Relaxed structures: Fm-3m Pd(111) on I41/amd GdVO4(100)

14 cells of Pd(111) on 2 of GdVO4(100), with [2-31] along [010]; the film is strained by +0.0% and −1.8% in the plane and +1.1% along its normal. The learned potential PET-MAD placed the film on the substrate, for up to three pairs of terminations. DFT then relaxed up to 6 Å on each side of the interface, with the rest of the substrate held and the rest of the film rigid, and the same atoms of each slab alone.

The strained slab of Fm-3m Pd(111) alone (Pd84), relaxed in r2SCAN+rVV10:
84
Lattice="0 7.1589 0 -12.6334 0 0 0 0 25.6" pbc="T T F"
Pd -10.532 0.495 7.151
Pd -7.826 1.006 7.151
Pd -5.119 1.515 7.151
Pd -2.411 2.025 7.152
Pd -12.338 2.54 7.152
Pd -9.631 3.053 7.151
Pd -6.924 3.561 7.151
Pd -4.217 4.071 7.151
Pd -1.511 4.583 7.152
Pd -11.438 5.098 7.152
Pd -8.729 5.608 7.152
Pd -6.021 6.117 7.152
Pd -3.314 6.629 7.151
Pd -0.604 7.14 7.151
Pd -9.05 0.011 9.43
Pd -6.344 0.522 9.428
Pd -3.637 1.032 9.428
Pd -0.929 1.545 9.429
Pd -10.855 2.057 9.428
Pd -8.148 2.568 9.428
Pd -5.441 3.078 9.429
Pd -2.733 3.59 9.429
Pd -0.027 4.101 9.429
Pd -9.953 4.613 9.429
Pd -7.245 5.124 9.429
Pd -4.538 5.634 9.429
Pd -1.83 6.148 9.428
Pd -11.756 6.659 9.429
Pd -4.857 0.039 11.674
Pd -2.151 0.551 11.675
Pd -12.076 1.063 11.675
Pd -9.369 1.574 11.675
Pd -6.662 2.085 11.675
Pd -3.955 2.596 11.675
Pd -1.247 3.108 11.675
Pd -11.173 3.619 11.675
Pd -8.466 4.13 11.675
Pd -5.759 4.641 11.675
Pd -3.051 5.153 11.675
Pd -0.345 5.665 11.675
Pd -10.271 6.176 11.675
Pd -7.564 6.687 11.675
Pd -0.658 0.062 13.922
Pd -10.585 0.573 13.922
Pd -7.877 1.085 13.922
Pd -5.17 1.596 13.922
Pd -2.463 2.107 13.922
Pd -12.389 2.619 13.922
Pd -9.682 3.13 13.922
Pd -6.975 3.641 13.922
Pd -4.268 4.153 13.922
Pd -1.561 4.664 13.922
Pd -11.487 5.176 13.922
Pd -8.78 5.687 13.922
Pd -6.073 6.198 13.922
Pd -3.365 6.709 13.922
Pd -9.084 0.065 16.172
Pd -6.377 0.576 16.172
Pd -3.67 1.088 16.172
Pd -0.962 1.599 16.172
Pd -10.889 2.111 16.172
Pd -8.181 2.622 16.172
Pd -5.474 3.133 16.172
Pd -2.767 3.644 16.172
Pd -0.06 4.156 16.172
Pd -9.986 4.667 16.172
Pd -7.279 5.179 16.172
Pd -4.572 5.69 16.172
Pd -1.865 6.201 16.172
Pd -11.791 6.713 16.172
Pd -4.875 0.073 18.449
Pd -2.168 0.585 18.449
Pd -12.094 1.096 18.449
Pd -9.387 1.607 18.449
Pd -6.68 2.119 18.449
Pd -3.973 2.63 18.449
Pd -1.266 3.141 18.449
Pd -11.192 3.653 18.449
Pd -8.485 4.164 18.449
Pd -5.778 4.675 18.449
Pd -3.07 5.187 18.449
Pd -0.363 5.698 18.449
Pd -10.29 6.209 18.449
Pd -7.582 6.721 18.449
